Relaxed structures: P63/mmc Mg(0001) on P-3m1 MgO2H2(0001)

1 cell of Mg(0001) on 1 of MgO2H2(0001), with [1-210] along [11-20]; the film is strained by −0.7% and −0.7% in the plane and +0.5% along its normal. The learned potential PET-MAD placed the film on the substrate, for up to three pairs of terminations. DFT then relaxed up to 6 Å on each side of the interface, with the rest of the substrate held and the rest of the film rigid, and the same atoms of each slab alone.

The interface (8 H, 9 Mg and 8 O atoms), relaxed in r2SCAN+rVV10:
25
Lattice="3.1197 0 0 -1.5599 2.7018 0 0 0 44.8" pbc="T T F"
H 1.571 0.891 6.984
O 1.565 0.896 7.939
Mg -1.555 2.698 8.963
O 0.007 1.796 10.009
H 0.002 1.798 10.968
H 1.56 0.901 11.589
O 1.56 0.901 12.554
Mg 0 0 13.592
O 0 1.801 14.63
H 0 1.801 15.594
H 1.56 0.901 16.163
O 1.56 0.901 17.128
Mg 0 0 18.166
O 0 1.801 19.203
H -0.002 1.802 20.165
H 1.557 0.914 20.77
O 1.559 0.913 21.731
Mg -0.001 0.013 22.774
O -0.001 1.814 23.803
H -0.007 1.824 24.762
Mg 1.538 1.026 27.363
Mg -0.033 0.138 29.995
Mg 1.537 1.035 32.586
Mg -0.022 0.135 35.191
Mg 1.536 1.035 37.817

The slab of P-3m1 MgO2H2(0001) alone (8 H, 4 Mg and 8 O atoms), relaxed in r2SCAN+rVV10:
20
Lattice="3.1197 0 0 -1.5599 2.7018 0 0 0 32" pbc="T T F"
H 1.571 0.891 7.105
O 1.565 0.896 8.06
Mg -1.555 2.698 9.083
O 0.007 1.796 10.13
H 0.002 1.798 11.089
H 1.56 0.901 11.71
O 1.56 0.901 12.675
Mg 0 0 13.712
O 0 1.801 14.75
H 0 1.801 15.715
H 1.56 0.901 16.283
O 1.56 0.901 17.248
Mg 0 0 18.286
O 0 1.801 19.324
H -0.001 1.803 20.285
H 1.558 0.903 20.909
O 1.559 0.903 21.87
Mg -0.001 0.002 22.912
O -0.001 1.803 23.944
H -0.003 1.804 24.899

The strained slab of P63/mmc Mg(0001) alone (5 Mg atoms), relaxed in r2SCAN+rVV10:
5
Lattice="3.1197 0 0 -1.5599 2.7018 0 0 0 24" pbc="T T F"
Mg 1.53 1.05 6.768
Mg -0.028 0.149 9.395
Mg 1.532 1.05 12
Mg -0.026 0.149 14.606
Mg 1.532 1.05 17.232
